Relaxed crystal structures

Cs2RbFeF6 (Fm-3m), relaxed in r2SCAN+U:
{"group": "Fm-3m", "cell": {"a": 9.229}, "sites": [["Cs", "8c", 0.25, 0.25, 0.25], ["Rb", "4a", 0, 0, 0], ["Fe", "4b", 0.5, 0.5, 0.5], ["F", "24e", 0.2891, 0, 0]]}

FeF3 (R-3c), relaxed in r2SCAN+U:
{"group": "R-3c", "cell": {"a": 5.143, "c": 13.424}, "sites": [["Fe", "6b", 0, 0, 0], ["F", "18e", 0.6026, 0, 0.25]]}

FeF3 (Pm-3m), relaxed in r2SCAN+U:
{"group": "Pm-3m", "cell": {"a": 3.855}, "sites": [["Fe", "1a", 0, 0, 0], ["F", "3d", 0.5, 0, 0]]}

FeF3 (P6322), relaxed in r2SCAN+U:
{"group": "P6_322", "cell": {"a": 4.866, "c": 4.596}, "sites": [["Fe", "2c", "1/3", "2/3", 0.25], ["F", "6g", 0.359, 0, 0]]}

FeF4 (Fdd2), relaxed in r2SCAN+U:
{"group": "Fdd2", "cell": {"a": 9.633, "b": 9.136, "c": 5.473}, "sites": [["Fe", "8a", 0, 0, 0], ["F", "16b", 0.1634, 0.1484, 0.0069], ["F", "16b", 0.0831, 0.8954, 0.2151]]}

RbFeF6 (R-3), relaxed in r2SCAN+U:
{"group": "R-3", "cell": {"a": 7.447, "c": 7.402}, "sites": [["Fe", "3a", 0, 0, 0], ["Rb", "3b", 0, 0, 0.5], ["F", "18f", 0.156, 0.2137, 0.1384]]}

FeF5 (I4/m), relaxed in r2SCAN+U:
{"group": "I4/m", "cell": {"a": 6.44, "c": 3.772}, "sites": [["Fe", "2a", 0, 0, 0], ["F", "2b", 0, 0, 0.5], ["F", "8h", 0.2573, 0.0789, 0]]}

CsFeF6 (R-3), relaxed in r2SCAN+U:
{"group": "R-3", "cell": {"a": 7.678, "c": 7.828}, "sites": [["Fe", "3a", 0, 0, 0], ["Cs", "3b", 0, 0, 0.5], ["F", "18f", 0.1572, 0.2056, 0.1305]]}

Fe2F9 (R32), relaxed in r2SCAN+U:
{"group": "R32", "cell": {"a": 8.281, "c": 13.371}, "sites": [["Fe", "3a", 0, 0, 0], ["Fe", "9e", 0.3265, 0, 0.5], ["F", "18f", 0.2195, 0.0971, 0.0862], ["F", "18f", 0.2307, 0.8006, 0.0925], ["F", "18f", 0.5247, 0.1027, 0.0901]]}

CsFeF6 (Cmmm), relaxed in r2SCAN+U:
{"group": "Cmmm", "cell": {"a": 6.23, "b": 7.872, "c": 5.515}, "sites": [["Fe", "2a", 0, 0, 0], ["Cs", "2c", 0.5, 0, 0.5], ["F", "4g", 0.2813, 0, 0], ["F", "8n", 0, 0.1565, 0.2272]]}

FeF4 (I41md), relaxed in HSE06:
{"group": "I4_1md", "cell": {"a": 6.703, "c": 5.707}, "sites": [["Fe", "4a", 0, 0, 0], ["F", "8b", 0, 0.1834, 0.7959], ["F", "8b", 0, 0.1844, 0.2304]]}

CsFeF6 (R-3), relaxed in HSE06:
{"group": "R-3", "cell": {"a": 7.966, "c": 8.007}, "sites": [["Fe", "3a", 0, 0, 0], ["Cs", "3b", 0, 0, 0.5], ["F", "18f", 0.1128, 0.2051, 0.1267]]}
